Relaxed structures: Pm-3m FeCo(110) on R-3m B(11-20)

3 cells of FeCo(110) on 1 of B(11-20), with [1-11] along [1-10-1]; the film is strained by +4.3% and +0.0% in the plane and −2.3% along its normal. The learned potential PET-MAD placed the film on the substrate, for up to three pairs of terminations. DFT then relaxed up to 6 Å on each side of the interface, with the rest of the substrate held and the rest of the film rigid, and the same atoms of each slab alone.

The interface (84 B, 18 Co and 18 Fe atoms), relaxed in r2SCAN+rVV10:
120
Lattice="5.0373 0 0 0.2787 7.0191 0 0 0 43.2" pbc="T T F"
B 0.835 3.04 7.534
B 4.486 3.967 7.527
B 4.484 2.414 8.053
B 0.832 4.593 8.055
B 1.855 3.441 8.848
B 3.467 3.571 8.846
B 0.917 1.841 8.883
B 4.403 5.17 8.879
B 1.769 0.564 9.725
B 4.357 2.305 9.726
B 0.964 4.705 9.731
B 3.55 6.45 9.728
B 3.358 1.127 10.342
B 0.875 2.989 10.277
B 4.447 4.022 10.271
B 1.964 5.889 10.34
B 0.84 0.085 11.228
B 1.862 1.534 11.228
B 3.457 5.478 11.23
B 4.479 6.931 11.231
B 3.372 1.17 12.1
B 1.945 5.848 12.097
B 0.859 2.991 12.225
B 4.457 4.028 12.225
B 1.799 0.519 12.663
B 3.517 6.5 12.663
B 4.334 2.331 12.797
B 0.982 4.688 12.797
B 0.823 1.96 13.668
B 1.828 3.439 13.668
B 3.488 3.58 13.668
B 4.494 5.06 13.668
B 4.334 2.331 14.539
B 0.982 4.688 14.539
B 1.799 0.519 14.673
B 3.517 6.5 14.673
B 0.859 2.991 15.111
B 4.457 4.028 15.111
B 3.361 1.179 15.245
B 1.955 5.84 15.245
B 0.83 0.07 16.116
B 1.836 1.55 16.116
B 3.481 5.469 16.116
B 4.487 6.949 16.116
B 3.361 1.179 16.987
B 1.955 5.84 16.987
B 0.859 2.991 17.121
B 4.457 4.028 17.121
B 1.799 0.519 17.559
B 3.517 6.5 17.559
B 4.334 2.331 17.693
B 0.982 4.688 17.693
B 0.823 1.96 18.564
B 1.828 3.439 18.564
B 3.488 3.58 18.564
B 4.494 5.06 18.564
B 4.334 2.331 19.435
B 0.982 4.688 19.435
B 1.799 0.519 19.569
B 3.517 6.5 19.569
B 0.857 2.993 20.009
B 4.459 4.027 20.009
B 3.37 1.181 20.153
B 1.946 5.838 20.153
B 0.834 0.073 21.011
B 1.853 1.535 21.006
B 3.463 5.484 21.006
B 4.483 6.946 21.01
B 3.363 1.146 21.925
B 1.954 5.873 21.925
B 0.839 3.001 21.962
B 4.477 4.016 21.964
B 1.775 0.548 22.483
B 3.542 6.47 22.482
B 4.353 2.3 22.654
B 0.963 4.72 22.651
B 0.915 1.82 23.324
B 4.401 5.199 23.323
B 1.838 3.429 23.362
B 3.478 3.589 23.368
B 4.469 2.39 24.437
B 0.849 4.62 24.436
B 1.219 2.711 24.75
B 4.082 4.329 24.757
Fe 0.854 1.083 25.959
Co 3.42 1.21 26.005
Fe 2.661 3.501 25.997
Co 1.928 5.806 25.996
Fe 4.495 5.94 25.962
Co 5.175 3.51 26.198
Co 0.013 0 27.971
Co 1.761 2.324 27.979
Fe 4.265 2.319 28.008
Fe 1.071 4.698 28.002
Co 3.574 4.694 27.98
Fe 2.809 7.017 27.954
Fe 2.67 3.508 29.946
Fe 0.893 1.167 29.952
Co 3.407 1.157 29.953
Co 0.152 3.508 29.952
Fe 4.447 5.848 29.951
Co 1.933 5.856 29.953
Co 1.783 2.339 31.916
Fe 4.301 2.339 31.916
Fe 1.036 4.678 31.916
Co 3.555 4.678 31.916
Co 0.289 7.018 31.916
Fe 2.808 7.018 31.916
Fe 0.897 1.169 33.869
Co 3.415 1.169 33.869
Co 0.15 3.508 33.869
Fe 2.669 3.508 33.869
Co 1.922 5.848 33.869
Fe 4.441 5.848 33.869
Co 1.783 2.339 35.822
Fe 4.301 2.339 35.822
Fe 1.036 4.678 35.822
Co 3.555 4.678 35.822
Co 0.289 7.018 35.822
Fe 2.808 7.018 35.822

The slab of R-3m B(11-20) alone (84 B atoms), relaxed in r2SCAN+rVV10:
84
Lattice="5.0373 0 0 0.2787 7.0191 0 0 0 30.24" pbc="T T F"
B 0.835 3.04 6.54
B 4.486 3.967 6.533
B 4.484 2.414 7.059
B 0.832 4.593 7.062
B 0.917 1.841 7.89
B 1.855 3.441 7.854
B 3.467 3.571 7.852
B 4.403 5.17 7.886
B 1.769 0.564 8.731
B 4.357 2.305 8.733
B 0.964 4.705 8.737
B 3.55 6.45 8.734
B 3.358 1.127 9.348
B 0.875 2.989 9.284
B 4.447 4.022 9.277
B 1.964 5.889 9.346
B 0.84 0.085 10.235
B 1.862 1.534 10.234
B 3.457 5.478 10.236
B 4.479 6.931 10.238
B 3.372 1.17 11.106
B 1.945 5.848 11.103
B 0.859 2.991 11.231
B 4.457 4.028 11.231
B 1.799 0.519 11.669
B 3.517 6.5 11.669
B 4.334 2.331 11.803
B 0.982 4.688 11.803
B 0.823 1.96 12.674
B 1.828 3.439 12.674
B 3.488 3.58 12.674
B 4.494 5.06 12.674
B 4.334 2.331 13.545
B 0.982 4.688 13.545
B 1.799 0.519 13.679
B 3.517 6.5 13.679
B 0.859 2.991 14.117
B 4.457 4.028 14.117
B 3.361 1.179 14.251
B 1.955 5.84 14.251
B 0.83 0.07 15.122
B 1.836 1.55 15.122
B 3.481 5.469 15.122
B 4.487 6.949 15.122
B 3.361 1.179 15.993
B 1.955 5.84 15.993
B 0.859 2.991 16.127
B 4.457 4.028 16.127
B 1.799 0.519 16.565
B 3.517 6.5 16.565
B 4.334 2.331 16.699
B 0.982 4.688 16.699
B 0.823 1.96 17.57
B 1.828 3.439 17.57
B 3.488 3.58 17.57
B 4.494 5.06 17.57
B 4.334 2.331 18.441
B 0.982 4.688 18.441
B 1.799 0.519 18.575
B 3.517 6.5 18.575
B 0.858 2.996 19.012
B 4.458 4.023 19.012
B 3.37 1.174 19.15
B 1.947 5.845 19.15
B 0.836 0.076 20.023
B 1.852 1.528 20.019
B 3.464 5.491 20.019
B 4.48 6.943 20.024
B 3.351 1.143 20.91
B 1.965 5.877 20.909
B 0.861 2.989 20.992
B 4.457 4.03 20.991
B 1.771 0.56 21.52
B 3.545 6.459 21.521
B 4.342 2.308 21.576
B 0.976 4.711 21.576
B 0.905 1.841 22.386
B 1.851 3.437 22.427
B 3.468 3.582 22.426
B 4.413 5.178 22.386
B 4.502 2.431 23.227
B 0.817 4.588 23.227
B 0.828 3.055 23.766
B 4.49 3.964 23.766

The strained slab of Pm-3m FeCo(110) alone (18 Co and 18 Fe atoms), relaxed in r2SCAN+rVV10:
36
Lattice="5.0373 0 0 0.2787 7.0191 0 0 0 23.04" pbc="T T F"
Fe 0.887 1.173 6.616
Fe 2.655 3.513 6.614
Fe 4.428 5.85 6.614
Co 3.405 1.173 6.664
Co 5.174 3.511 6.661
Co 1.909 5.852 6.66
Fe 2.514 0.002 8.541
Fe 4.29 2.343 8.542
Fe 1.023 4.683 8.539
Co 5.032 0.003 8.564
Co 1.771 2.343 8.568
Co 3.542 4.682 8.565
Fe 0.882 1.172 10.529
Co 3.401 1.173 10.531
Co 0.14 3.513 10.532
Fe 2.658 3.513 10.53
Co 1.907 5.851 10.532
Fe 4.426 5.853 10.529
Fe 2.517 0.003 12.497
Co 5.035 0.003 12.497
Co 1.77 2.342 12.497
Fe 4.288 2.342 12.497
Fe 1.023 4.682 12.497
Co 3.542 4.682 12.497
Fe 0.884 1.173 14.45
Co 3.403 1.173 14.45
Fe 2.656 3.512 14.45
Co 5.175 3.512 14.45
Co 1.909 5.852 14.45
Fe 4.428 5.852 14.45
Fe 2.517 0.003 16.403
Co 5.035 0.003 16.403
Co 1.77 2.342 16.403
Fe 4.288 2.342 16.403
Fe 1.023 4.682 16.403
Co 3.542 4.682 16.403
